Relaxed surfaces of SmPtSi3 (I4mm)

Miller indices refer to the conventional cell with roughly a = 4.3 Å, c = 9.6 Å. A slab's termination, or an adsorbate's site, needn't be the most stable one. Unless it was free, the lattice is the bulk crystal's, which may come from another functional.

A (100) slab (4 Pt, 12 Si and 4 Sm atoms), relaxed in RPBE:
20
Lattice="4.3386 0 0 0 9.6598 0 0 0 21.9678" pbc="T T F"
Si 0 5.87 7.735
Si 2.169 7.175 7.669
Si 2.169 2.329 7.771
Pt 0 3.441 7.835
Sm 0 9.587 7.984
Si 2.169 0.932 9.878
Si 0 2.26 9.853
Sm 2.169 4.824 9.891
Si 0 7.083 9.913
Pt 2.169 8.178 9.986
Pt 0 3.349 11.982
Si 2.169 2.254 12.054
Si 0 5.761 12.09
Si 2.169 7.09 12.115
Sm 0 9.654 12.077
Sm 2.169 4.757 13.984
Pt 2.169 8.271 14.133
Si 2.169 1.04 14.233
Si 0 7.158 14.197
Si 0 2.345 14.299

A (100) slab with H added as an adsorbate (1 H, 8 Pt, 24 Si and 8 Sm atoms), relaxed in RPBE with the first 20 atoms held:
41
Lattice="8.6771 0 0 0 9.6598 0 0 0 21.9678" pbc="T T F"
Si 2.169 7.175 6.419
Si 6.508 7.175 6.419
Si 2.169 2.329 6.521
Si 6.508 2.329 6.521
Si 0 5.87 6.485
Si 4.339 5.87 6.485
Pt 0 3.441 6.585
Pt 4.339 3.441 6.585
Sm 0 9.587 6.734
Sm 4.339 9.587 6.734
Si 2.169 0.932 8.628
Si 6.508 0.932 8.628
Si 0 2.26 8.603
Si 4.339 2.26 8.603
Sm 2.169 4.824 8.641
Sm 6.508 4.824 8.641
Si 0 7.083 8.663
Si 4.339 7.083 8.663
Pt 2.169 8.178 8.736
Pt 6.508 8.178 8.736
Pt 4.339 3.354 10.729
Si 2.176 2.244 10.784
Si 6.501 2.244 10.784
Pt 0 3.336 10.772
Si 0 5.757 10.836
Si 4.339 5.77 10.807
Sm 0 9.599 10.752
Sm 4.339 9.658 10.807
Si 2.171 7.085 10.856
Si 6.506 7.085 10.856
Sm 2.206 4.804 12.707
Sm 6.472 4.804 12.707
Si 0 7.175 12.937
Si 4.339 7.179 12.921
Pt 2.169 8.278 12.866
Pt 6.508 8.278 12.866
Si 2.214 1.033 12.989
Si 6.464 1.033 12.989
Si 0 2.243 12.985
Si 4.339 2.414 13.081
H 0 3.378 14.079

A (100) slab with H added as an adsorbate (1 H, 8 Pt, 24 Si and 8 Sm atoms), relaxed in RPBE with the first 20 atoms held:
41
Lattice="8.6771 0 0 0 9.6598 0 0 0 21.9678" pbc="T T F"
Si 2.169 7.175 6.419
Si 6.508 7.175 6.419
Si 2.169 2.329 6.521
Si 6.508 2.329 6.521
Si 0 5.87 6.485
Si 4.339 5.87 6.485
Pt 0 3.441 6.585
Pt 4.339 3.441 6.585
Sm 0 9.587 6.734
Sm 4.339 9.587 6.734
Si 2.169 0.932 8.628
Si 6.508 0.932 8.628
Si 0 2.26 8.603
Si 4.339 2.26 8.603
Sm 2.169 4.824 8.641
Sm 6.508 4.824 8.641
Si 0 7.083 8.663
Si 4.339 7.083 8.663
Pt 2.169 8.178 8.736
Pt 6.508 8.178 8.736
Si 2.169 2.263 10.745
Pt 0.003 3.357 10.738
Pt 4.336 3.357 10.738
Si 6.508 2.253 10.793
Si 0 5.77 10.824
Si 4.338 5.77 10.824
Sm 0.005 9.641 10.807
Sm 4.333 9.641 10.807
Si 2.169 7.116 10.903
Si 6.508 7.079 10.856
Sm 2.169 4.736 12.724
Sm 6.508 4.77 12.718
Si 2.169 1.035 12.935
Si 4.344 7.155 12.928
Si 8.672 7.155 12.928
Pt 6.508 8.258 12.88
Si 6.508 1.022 12.965
Si 0 2.331 13.048
Si 4.339 2.331 13.048
Pt 2.169 8.277 13.023
H 2.169 8.514 14.636

A (100) slab with H added as an adsorbate (1 H, 8 Pt, 24 Si and 8 Sm atoms), relaxed in RPBE with the first 20 atoms held:
41
Lattice="8.6771 0 0 0 9.6598 0 0 0 21.9678" pbc="T T F"
Si 2.169 7.175 6.419
Si 6.508 7.175 6.419
Si 2.169 2.329 6.521
Si 6.508 2.329 6.521
Si 0 5.87 6.485
Si 4.339 5.87 6.485
Pt 0 3.441 6.585
Pt 4.339 3.441 6.585
Sm 0 9.587 6.734
Sm 4.339 9.587 6.734
Si 2.169 0.932 8.628
Si 6.508 0.932 8.628
Si 0 2.26 8.603
Si 4.339 2.26 8.603
Sm 2.169 4.824 8.641
Sm 6.508 4.824 8.641
Si 0 7.083 8.663
Si 4.339 7.083 8.663
Pt 2.169 8.178 8.736
Pt 6.508 8.178 8.736
Si 2.169 2.276 10.719
Pt 4.343 3.344 10.737
Pt 8.673 3.344 10.737
Si 6.508 2.236 10.808
Si 4.343 5.753 10.817
Si 8.672 5.753 10.817
Si 2.169 7.065 10.849
Sm 0.048 0.01 10.872
Sm 4.291 0.01 10.872
Si 6.508 7.093 10.863
Sm 2.169 4.744 12.713
Sm 6.508 4.752 12.727
Si 4.347 7.145 12.924
Si 8.669 7.145 12.924
Pt 2.169 8.227 12.868
Pt 6.508 8.275 12.875
Si 6.508 1.043 13.01
Si 0.013 2.363 13.049
Si 4.326 2.363 13.049
Si 2.169 1.009 13.326
H 2.169 1.007 14.85

A (100) slab with CH3 added as an adsorbate (1 C, 3 H, 8 Pt, 24 Si and 8 Sm atoms), relaxed in RPBE with the first 20 atoms held:
44
Lattice="8.6771 0 0 0 9.6598 0 0 0 21.9678" pbc="T T F"
Si 2.169 7.175 6.419
Si 6.508 7.175 6.419
Si 2.169 2.329 6.521
Si 6.508 2.329 6.521
Si 0 5.87 6.485
Si 4.339 5.87 6.485
Pt 0 3.441 6.585
Pt 4.339 3.441 6.585
Sm 0 9.587 6.734
Sm 4.339 9.587 6.734
Si 2.169 0.932 8.628
Si 6.508 0.932 8.628
Si 0 2.26 8.603
Si 4.339 2.26 8.603
Sm 2.169 4.824 8.641
Sm 6.508 4.824 8.641
Si 0 7.083 8.663
Si 4.339 7.083 8.663
Pt 2.169 8.178 8.736
Pt 6.508 8.178 8.736
Pt 4.339 3.344 10.725
Si 2.177 2.232 10.769
Si 6.501 2.232 10.769
Pt 0.001 3.317 10.821
Si 0 5.742 10.834
Si 4.339 5.767 10.789
Si 2.168 7.078 10.842
Si 6.509 7.079 10.843
Sm 0.001 9.608 10.783
Sm 4.339 9.645 10.807
Sm 2.238 4.804 12.673
Sm 6.439 4.803 12.672
Si 0 7.154 12.93
Si 4.34 7.151 12.948
Pt 2.179 8.239 12.865
Pt 6.499 8.242 12.865
Si 2.208 0.991 12.95
Si 6.472 0.995 12.953
Si 0.002 2.195 13.063
Si 4.337 2.383 13.068
C 0.01 3.075 14.819
H 7.815 3.714 15.047
H 0.917 3.66 15.052
H 8.662 2.248 15.547
